Relaxed structures: I-43d Y2C3(100) on I41/amd Mo2N(001)

1 cell of Y2C3(100) on 4 of Mo2N(001), with [001] along [100]; the film is strained by +3.5% and +3.5% in the plane and −1.4% along its normal. The learned potential PET-MAD placed the film on the substrate, for up to three pairs of terminations. DFT then relaxed up to 6 Å on each side of the interface, with the rest of the substrate held and the rest of the film rigid, and the same atoms of each slab alone.

The interface (36 C, 48 Mo, 24 N and 24 Y atoms), relaxed in r2SCAN+rVV10:
132
Lattice="8.5105 0 0 0 8.5105 0 0 0 38.4" pbc="T T F"
N 4.229 2.052 7.478
N 8.484 2.052 7.478
N 4.229 6.308 7.478
N 8.484 6.308 7.478
Mo 2.103 2.256 7.773
Mo 6.358 2.256 7.773
Mo 4.241 4.224 7.82
Mo 8.496 4.224 7.82
Mo 2.103 6.511 7.773
Mo 6.358 6.511 7.773
Mo 4.241 8.479 7.82
Mo 8.496 8.479 7.82
Mo 2.104 0.007 9.53
Mo 6.359 0.007 9.53
Mo 2.104 4.263 9.53
Mo 6.359 4.263 9.53
Mo 4.226 2.08 9.647
Mo 8.481 2.08 9.647
Mo 4.226 6.335 9.647
Mo 8.481 6.335 9.647
N 2.089 2.107 9.77
N 6.344 2.107 9.77
N 2.089 6.362 9.77
N 6.344 6.362 9.77
Mo 4.221 0.022 11.574
Mo 8.477 0.022 11.574
Mo 4.221 4.277 11.574
Mo 8.477 4.277 11.574
N 2.077 0.001 11.656
N 6.332 0.001 11.656
N 2.077 4.256 11.656
N 6.332 4.256 11.656
Mo 2.145 2.131 11.84
Mo 6.4 2.131 11.84
Mo 2.145 6.386 11.84
Mo 6.4 6.386 11.84
Mo 4.273 6.38 13.444
Mo 0.002 2.131 13.476
Mo 4.253 2.123 13.466
Mo 8.498 6.376 13.548
N 4.263 0.006 13.64
N 4.26 4.253 13.643
N 0.011 0.009 13.685
N 0.012 4.254 13.694
Mo 2.121 4.259 13.749
Mo 6.405 4.265 13.738
Mo 2.117 8.487 13.744
Mo 6.419 8.477 13.73
N 4.254 2.121 15.531
N 4.269 6.375 15.478
N 0.006 2.111 15.555
Mo 6.397 2.141 15.628
N 0 6.355 15.648
Mo 2.163 6.396 15.595
Mo 6.358 6.413 15.556
Mo 2.11 2.157 15.678
Mo 4.283 4.198 15.732
Mo 4.267 8.491 15.712
Mo 0.035 8.462 15.821
Mo 8.462 4.254 15.858
Mo 2.279 0.048 17.465
Mo 4.223 1.93 17.547
Mo 6.434 4.204 17.472
Mo 6.317 0.019 17.612
Mo 8.495 2.049 17.605
Mo 2.164 4.233 17.609
Mo 4.131 6.248 17.56
N 6.287 6.339 17.622
N 2.013 6.449 17.642
N 6.362 2.161 17.721
N 2.1 2.136 17.791
Mo 8.422 6.377 17.872
C 4.348 8.403 18.885
C 3.662 4.979 19.208
C 5.506 0.134 19.639
C 2.546 4.414 19.742
C 8.349 6.47 19.826
Y 5.866 6.18 19.922
Y 2.248 6.943 19.93
Y 7.679 0.546 20.773
Y 0.346 3.945 20.777
C 1.496 1.715 21.23
C 8.297 6.548 21.16
C 6.521 2.779 21.252
C 6.181 4.013 21.442
C 1.906 0.523 21.524
Y 4.442 0.526 21.773
Y 3.669 4.103 21.805
C 4.113 6.577 21.816
Y 6.634 6.07 23.034
C 4.037 6.444 23.141
Y 1.479 6.986 23.052
C 6.523 0.164 23.263
C 7.853 0.198 23.341
C 0.225 4.411 23.322
C 1.558 4.365 23.358
C 4.058 2.253 23.729
Y 1.491 1.861 23.795
Y 6.597 2.693 23.79
Y 3.576 4.733 25.003
Y 4.542 8.334 25.04
C 4.202 2.279 25.082
C 6.136 4.823 25.328
C 6.349 6.145 25.438
C 1.989 8.257 25.351
C 1.684 6.956 25.458
Y 7.865 8.204 25.749
C 8.429 2.254 25.788
Y 0.213 4.867 25.807
Y 2.38 1.833 27.048
Y 5.796 2.673 27.036
C 8.333 2.333 27.127
C 4.376 0.064 27.438
C 3.757 4.681 27.443
C 5.759 0.199 27.535
C 2.412 4.355 27.546
Y 5.685 6.216 27.712
Y 2.328 6.858 27.805
C 8.129 6.353 28.215
Y 7.806 0.43 28.892
Y 0.508 3.898 28.938
C 0.392 6.585 29.335
Y 4.479 0.62 29.716
C 1.714 1.1 29.721
C 2.452 2.193 29.731
C 5.95 2.535 29.706
Y 3.885 4.142 29.745
C 6.526 3.709 29.791
C 3.634 6.743 30
C 4.91 6.528 30.281
Y 7.027 5.871 30.725
Y 1.622 7.448 30.972

The strained slab of I-43d Y2C3(100) alone (36 C and 24 Y atoms), relaxed in r2SCAN+rVV10:
60
Lattice="8.5105 0 0 0 8.5105 0 0 0 25.6" pbc="T T F"
C 3.197 4.922 6.948
C 4.291 8.322 7.038
C 5.466 0.208 7.337
C 2.029 4.599 7.321
Y 5.307 6.094 7.423
Y 2.215 7.159 7.587
C 7.457 6.583 8.099
Y 7.522 0.619 8.658
Y 0.038 4.184 8.722
C 0.078 6.763 8.699
C 1.238 1.969 8.907
C 6.357 2.865 8.923
C 5.863 4.066 9.026
C 1.78 0.81 9.119
C 3.624 6.624 9.446
Y 3.325 4.154 9.517
Y 4.306 0.578 9.556
Y 6.44 6.173 10.682
Y 1.373 7.128 10.721
C 3.906 6.682 10.773
C 6.397 0.278 10.914
C 7.723 0.012 11.035
C 1.292 4.481 11.02
C 8.481 4.804 11.057
C 3.855 2.401 11.391
Y 1.377 1.99 11.523
Y 6.302 2.776 11.501
Y 3.385 4.836 12.691
Y 4.351 8.437 12.727
C 4.01 2.382 12.769
C 5.945 4.926 13.016
C 1.798 8.36 13.038
C 6.158 6.248 13.126
C 1.493 7.059 13.145
Y 7.674 8.307 13.436
C 8.238 2.357 13.475
Y 0.022 4.97 13.495
Y 2.189 1.936 14.735
Y 5.605 2.776 14.723
C 8.142 2.436 14.814
C 4.184 0.167 15.126
C 3.566 4.784 15.13
C 5.567 0.302 15.223
C 2.221 4.458 15.234
Y 5.493 6.319 15.4
Y 2.137 6.961 15.492
C 7.938 6.456 15.903
Y 7.615 0.533 16.58
Y 0.316 4.001 16.625
C 0.201 6.688 17.023
Y 4.288 0.723 17.403
C 1.522 1.203 17.408
C 2.261 2.296 17.418
C 5.759 2.639 17.393
Y 3.694 4.245 17.432
C 6.335 3.812 17.479
C 3.443 6.846 17.687
C 4.718 6.631 17.969
Y 6.835 5.974 18.413
Y 1.431 7.551 18.66

The interface (36 C, 48 Mo, 24 N and 24 Y atoms), relaxed in r2SCAN+rVV10:
132
Lattice="8.5105 0 0 0 8.5105 0 0 0 38.4" pbc="T T F"
N 4.229 2.052 7.264
N 8.484 2.052 7.264
N 4.229 6.308 7.264
N 8.484 6.308 7.264
Mo 2.103 2.256 7.559
Mo 6.358 2.256 7.559
Mo 4.241 4.224 7.606
Mo 8.496 4.224 7.606
Mo 2.103 6.511 7.559
Mo 6.358 6.511 7.559
Mo 4.241 8.479 7.606
Mo 8.496 8.479 7.606
Mo 2.104 0.007 9.316
Mo 6.359 0.007 9.316
Mo 2.104 4.263 9.316
Mo 6.359 4.263 9.316
Mo 4.226 2.08 9.433
Mo 8.481 2.08 9.433
Mo 4.226 6.335 9.433
Mo 8.481 6.335 9.433
N 2.089 2.107 9.556
N 6.344 2.107 9.556
N 2.089 6.362 9.556
N 6.344 6.362 9.556
N 2.077 0.001 11.441
Mo 4.221 0.022 11.36
N 6.332 0.001 11.441
Mo 8.477 0.022 11.36
N 2.077 4.256 11.441
Mo 4.221 4.277 11.36
N 6.332 4.256 11.441
Mo 8.477 4.277 11.36
Mo 2.145 2.131 11.626
Mo 6.4 2.131 11.626
Mo 2.145 6.386 11.626
Mo 6.4 6.386 11.626
Mo 4.266 6.385 13.243
Mo 4.271 2.129 13.276
Mo 8.505 2.127 13.263
Mo 8.506 6.392 13.258
N 0.013 4.253 13.427
N 4.252 4.252 13.443
N 0.009 0.002 13.485
Mo 2.12 0.007 13.54
N 4.243 0 13.46
Mo 6.393 0.007 13.512
Mo 2.135 4.244 13.528
Mo 6.383 4.24 13.546
Mo 6.384 2.114 15.312
N 8.506 2.103 15.349
Mo 6.377 6.339 15.311
N 4.248 6.389 15.301
N 8.5 6.427 15.316
N 4.255 2.111 15.364
Mo 2.136 2.106 15.501
Mo 0.028 4.28 15.512
Mo 2.105 6.396 15.461
Mo 4.172 0.013 15.597
Mo 4.188 4.253 15.567
Mo 0.1 0.005 15.653
Mo 6.448 4.212 17.192
Mo 2.139 4.282 17.308
Mo 4.176 6.422 17.315
Mo 2.122 0.001 17.385
N 6.406 2.09 17.374
Mo 4.194 2.179 17.429
Mo 0.14 2.327 17.372
N 6.365 6.312 17.358
Mo 0.079 6.229 17.462
Mo 6.351 8.45 17.538
N 2.165 6.389 17.61
N 2.171 2.158 17.69
C 7.988 4.32 18.769
C 8.48 5.469 19.444
C 6.396 8.322 19.492
Y 6.04 5.839 19.648
Y 6.713 2.242 19.656
Y 0.444 7.643 20.511
Y 3.839 0.148 20.552
C 6.423 8.233 20.822
C 1.637 1.504 20.919
C 2.635 6.436 20.994
C 3.88 6.073 21.106
C 0.403 1.825 21.185
Y 3.799 3.522 21.513
C 6.314 3.921 21.476
Y 0.276 4.343 21.485
Y 6.765 1.426 22.741
Y 5.876 6.547 22.731
C 6.196 3.963 22.807
C 4.341 0.086 23.043
C 4.187 1.413 22.966
C 8.484 6.436 23.005
C 0.134 7.758 23.06
C 2.192 3.925 23.421
Y 1.648 1.35 23.505
Y 2.509 6.451 23.483
Y 4.534 3.482 24.688
Y 8.135 4.448 24.724
C 2.081 4.107 24.767
C 8.059 1.895 25.035
C 4.624 6.042 25.013
C 6.757 1.59 25.142
C 5.946 6.255 25.123
Y 4.746 0.148 25.479
Y 7.941 7.769 25.504
C 2.076 8.319 25.48
Y 2.55 5.595 26.722
Y 1.716 2.267 26.761
C 2.296 8.227 26.788
C 4.084 3.623 27.112
C 8.266 4.316 27.125
C 0.02 5.667 27.173
C 4.255 2.273 27.294
Y 5.972 5.61 27.352
Y 6.86 2.214 27.628
C 6.252 7.936 28.028
Y 3.822 0.296 28.629
Y 0.303 7.677 28.674
C 0.579 1.732 29.063
C 6.336 0.231 29.154
C 1.798 2.22 29.335
C 6.216 4.4 29.403
C 2.419 5.719 29.371
Y 3.797 3.596 29.456
Y 0.34 4.397 29.455
C 3.57 6.304 29.496
C 6.442 3.397 30.201
Y 5.908 6.652 30.311
Y 7.316 1.31 30.849
C 8.353 6.385 30.826
C 8.13 7.556 31.251

The strained slab of I-43d Y2C3(100) alone (36 C and 24 Y atoms), relaxed in r2SCAN+rVV10:
60
Lattice="8.5105 0 0 0 8.5105 0 0 0 25.6" pbc="T T F"
C 8.427 4.457 6.649
Y 7.624 2.165 7.035
C 0.242 5.608 7.083
C 6.752 0.058 7.628
Y 6.251 5.275 7.557
C 6.607 7.506 8.342
Y 0.703 7.591 8.448
C 2.219 1.241 8.545
C 0.999 1.754 8.512
C 3.97 5.726 8.534
Y 4.213 8.39 8.511
C 2.802 6.301 8.615
C 6.7 3.188 8.789
Y 0.632 4.244 9.237
Y 4.099 3.237 9.255
C 6.592 4.077 9.838
Y 7.152 1.246 10.347
Y 6.252 6.368 10.495
C 4.543 1.241 10.743
C 0.371 6.38 10.832
C 0.035 7.696 10.763
C 4.855 8.42 10.775
C 2.5 3.794 11.065
Y 2.029 1.324 11.213
Y 2.851 6.244 11.202
Y 4.887 3.343 12.38
Y 8.488 4.309 12.416
C 2.433 3.969 12.458
C 8.411 1.756 12.727
C 4.977 5.903 12.704
C 7.109 1.451 12.834
C 6.299 6.116 12.815
Y 5.099 0.009 13.171
Y 8.294 7.63 13.195
C 2.429 8.18 13.172
Y 2.903 5.457 14.414
Y 2.068 2.128 14.453
C 2.648 8.089 14.48
C 4.437 3.484 14.804
C 0.108 4.177 14.817
C 0.372 5.528 14.865
C 4.608 2.134 14.986
Y 6.324 5.471 15.044
Y 7.213 2.075 15.319
C 6.604 7.798 15.719
Y 4.175 0.157 16.32
Y 0.656 7.538 16.366
C 6.689 0.092 16.846
C 0.932 1.593 16.755
C 2.151 2.081 17.027
Y 4.15 3.457 17.148
Y 0.693 4.258 17.147
C 6.568 4.261 17.095
C 2.772 5.58 17.063
C 3.923 6.165 17.188
C 6.795 3.258 17.893
Y 6.26 6.513 18.003
Y 7.668 1.171 18.541
C 0.196 6.246 18.517
C 8.483 7.417 18.943

The interface (36 C, 48 Mo, 24 N and 24 Y atoms), relaxed in r2SCAN+rVV10:
132
Lattice="8.5105 0 0 0 8.5105 0 0 0 38.4" pbc="T T F"
N 4.229 2.052 7.528
N 8.484 2.052 7.528
N 4.229 6.308 7.528
N 8.484 6.308 7.528
Mo 2.103 2.256 7.823
Mo 6.358 2.256 7.823
Mo 2.103 6.511 7.823
Mo 6.358 6.511 7.823
Mo 4.241 4.224 7.871
Mo 8.496 4.224 7.871
Mo 4.241 8.479 7.871
Mo 8.496 8.479 7.871
Mo 2.104 0.007 9.58
Mo 6.359 0.007 9.58
Mo 2.104 4.263 9.58
Mo 6.359 4.263 9.58
Mo 4.226 2.08 9.698
Mo 8.481 2.08 9.698
Mo 4.226 6.335 9.698
Mo 8.481 6.335 9.698
N 2.089 2.107 9.82
N 6.344 2.107 9.82
N 2.089 6.362 9.82
N 6.344 6.362 9.82
Mo 4.221 0.022 11.624
Mo 8.477 0.022 11.624
Mo 4.221 4.277 11.624
Mo 8.477 4.277 11.624
N 2.077 0.001 11.706
N 6.332 0.001 11.706
N 2.077 4.256 11.706
N 6.332 4.256 11.706
Mo 2.145 2.131 11.89
Mo 6.4 2.131 11.89
Mo 2.145 6.386 11.89
Mo 6.4 6.386 11.89
Mo 4.269 2.115 13.514
Mo 8.493 2.124 13.549
Mo 4.256 6.385 13.546
Mo 8.507 6.385 13.513
N 0.012 4.254 13.688
N 4.258 4.261 13.676
N 0.008 8.504 13.72
N 4.244 8.508 13.728
Mo 2.128 0.01 13.807
Mo 2.131 4.242 13.785
Mo 6.392 4.237 13.798
Mo 6.378 8.506 13.8
N 0 2.098 15.633
N 4.258 2.079 15.569
Mo 6.373 2.164 15.557
N 0.01 6.379 15.561
N 4.244 6.378 15.635
Mo 6.372 6.354 15.644
Mo 2.127 2.192 15.711
Mo 4.254 4.21 15.764
Mo 8.49 4.255 15.788
Mo 2.132 6.363 15.821
Mo 0.095 8.506 15.844
Mo 4.183 8.487 15.866
Mo 2.034 0.047 17.507
Mo 6.394 0.009 17.543
Mo 6.468 4.208 17.481
Mo 4.118 2.231 17.637
N 6.351 2.158 17.641
Mo 0.098 6.274 17.646
Mo 0.044 2.308 17.73
Mo 2.22 4.271 17.664
Mo 4.371 5.967 17.716
N 6.48 6.288 17.72
N 2.086 2.145 17.883
N 2.208 6.452 18.017
C 3.604 4.279 19.251
C 6.264 0.013 19.455
Y 3.879 8.008 19.495
Y 0.208 0.192 19.737
Y 5.795 2.574 20.109
C 4.315 5.147 20.066
C 8.349 2.559 20.177
C 7.962 3.862 20.193
Y 6.63 5.983 20.179
Y 1.669 5.692 20.55
Y 2.39 2.472 20.732
C 6.076 0.057 20.757
C 2.157 8.091 21.373
C 1.705 0.455 22.305
C 4.331 2.449 22.353
Y 4.382 8.47 22.437
Y 7.737 0.663 22.463
C 5.64 2.597 22.627
C 6.43 6.343 22.637
C 1.809 4.563 22.769
C 7.723 6.603 22.81
Y 4.364 4.972 22.874
Y 7.749 4.057 22.987
Y 1.403 6.929 24
C 2.021 4.485 24.111
Y 2.133 2.06 24.251
C 8.209 2.02 24.606
C 3.845 7.096 24.584
C 7.904 0.718 24.713
C 4.058 8.418 24.694
Y 5.572 1.903 25.075
C 6.122 4.548 25.05
Y 6.462 7.218 25.05
C 5.934 4.374 26.335
Y 3.263 4.944 26.329
Y 0.08 4.048 26.361
C 2.096 2.575 26.703
C 1.276 6.512 26.703
C 3.435 2.394 26.858
C 8.442 6.616 26.918
C 6.017 0.228 27.075
Y 8.478 0.679 27.134
Y 3.561 8.293 27.054
Y 6.409 6.385 28.234
Y 5.43 2.721 28.272
C 5.736 0.277 28.425
C 8.008 2.75 28.605
C 3.86 6.1 28.681
C 2.114 0.139 28.892
C 8.403 3.961 28.919
C 3.356 4.936 28.944
Y 2.151 2.757 29.104
Y 1.085 6.189 29.125
C 1.091 0.331 29.667
Y 4.299 8.282 30.201
Y 7.413 0.817 30.385
C 4.133 2.295 30.525
C 7.545 6.706 30.453
C 6.397 7.121 30.793
C 5.304 2.001 30.893

The strained slab of I-43d Y2C3(100) alone (36 C and 24 Y atoms), relaxed in r2SCAN+rVV10:
60
Lattice="8.5105 0 0 0 8.5105 0 0 0 25.6" pbc="T T F"
Y 3.582 7.922 6.894
Y 0.498 0.895 7.049
C 6.876 0.253 7.454
C 5.623 0.055 7.783
Y 5.821 2.647 8.143
C 8.427 2.92 8.25
C 7.943 4.153 8.217
C 4.454 4.669 8.196
C 3.848 5.846 8.191
Y 6.534 6.191 8.19
C 2.332 0.203 8.588
Y 2.44 2.839 8.911
Y 1.347 6.35 8.982
C 1.688 0.363 9.795
Y 7.7 0.662 10.129
Y 4.342 8.312 10.081
C 5.714 2.036 10.424
C 4.406 2.427 10.43
C 7.734 6.564 10.405
C 6.416 6.945 10.419
C 1.849 4.52 10.678
Y 7.944 4.099 10.86
Y 4.292 4.923 10.87
Y 2.244 2.034 12.082
C 1.905 4.494 12.078
Y 1.428 6.926 12.131
C 8.28 1.956 12.389
C 3.917 7.033 12.366
C 7.975 0.655 12.495
C 4.129 8.354 12.476
C 6.193 4.485 12.833
Y 6.533 7.155 12.833
Y 5.644 1.839 12.857
Y 0.151 3.985 14.144
C 6.006 4.311 14.117
Y 3.334 4.881 14.112
C 2.167 2.512 14.486
C 1.348 6.449 14.485
C 3.506 2.331 14.641
C 0.003 6.553 14.7
Y 3.632 8.229 14.836
C 6.089 0.165 14.857
Y 0.039 0.616 14.917
Y 6.48 6.322 16.017
Y 5.502 2.658 16.055
C 5.808 0.214 16.207
C 8.079 2.687 16.387
C 3.931 6.036 16.463
C 2.185 0.075 16.674
C 8.474 3.898 16.701
C 3.428 4.872 16.727
Y 2.223 2.694 16.886
Y 1.156 6.126 16.907
C 1.163 0.268 17.45
Y 4.37 8.219 17.984
Y 7.485 0.754 18.168
C 7.617 6.642 18.235
C 4.204 2.231 18.307
C 6.468 7.058 18.575
C 5.375 1.938 18.676
